Computed properties of Fr2Tl3InCl6 (Amm2)

This crystal was modelled from FrTl2Cl3 (I4/mmm; itself a constructed crystal) by replacing 25% of the Tl by In in an ordered pattern.

How was it computed?
Our DFT code relaxed the cell in r2SCAN, with our DFT code's soft PAW datasets, plane waves to 500 eV, Gaussian smearing of 0.02 eV. That geometry also served for the hybrid HSE06 (VASP). A copy was also relaxed with PBEsol (our DFT code).

Computing times, on virtual CPUs of a shared AMD EPYC server
Method | k-points | One run
r2SCAN (our DFT code) | 4×4×4 | 2 min on 1 CPU
PBEsol (our DFT code) | 4×4×4 | 2 min on 1 CPU
r2SCAN+SOC (our DFT code) | 4×4×4 | 1.9 min on 4 CPUs
TASK (VASP) | 4×4×4 | not given
HSE06 (VASP) | 2×2×2 | not given
One run is the wall time to compute the 12-atom cell from scratch, at fixed geometry with those k-points, plus any analysis of its bands, orbitals and charges, which differs between methods.

Spin-orbit coupling is left out of the properties listed below, though the crystal holds Tl.

What does the calculation predict?
Property | Method and value
Band gap (eV) | r2SCAN gives 2.92, HSE06 gives 3.41, PBEsol gives 2.41
Formation energy (eV/atom) | r2SCAN gives −1.437, PBEsol gives −1.228
Volume per atom (Å³) | r2SCAN gives 37.83, PBEsol gives 36.14
Harmonic-mean electron mass (m_e) | r2SCAN gives 0.615, PBEsol gives 0.524

In r2SCAN the gap is nearly direct in this ordered cell; the valence edge is mainly Cl p and In s; the conduction edge is mainly Tl p and In p. TASK in the program VASP disagrees on the band gap, giving 4.45 eV.

What is known of its stability?
At 0 K, r2SCAN finds it unstable, with imaginary vibration at the zone centre (down to 84i cm⁻¹).

Where are the atoms?
The crystal is orthorhombic (Amm2). Its primitive cell in POSCAR format:
Fr2Tl3InCl6
1.0
-4.6442 4.6442 0
-4.7403 -4.7403 0
2.3701 2.3701 10.3103
Cl In Tl Fr
6 1 3 2
Direct
0 0.5344 0.0688
0.5 0.9694 0.9387
0 0.1927 0.3853
0.5 0.6647 0.3294
0.5 0.31 0.62
0 0.8347 0.6694
0 0.3282 0.6563
0.5 0.8212 0.6424
0.5 0.1682 0.3363
0 0.6796 0.3592
0 0.0086 0.0172
0.5 0.4885 0.977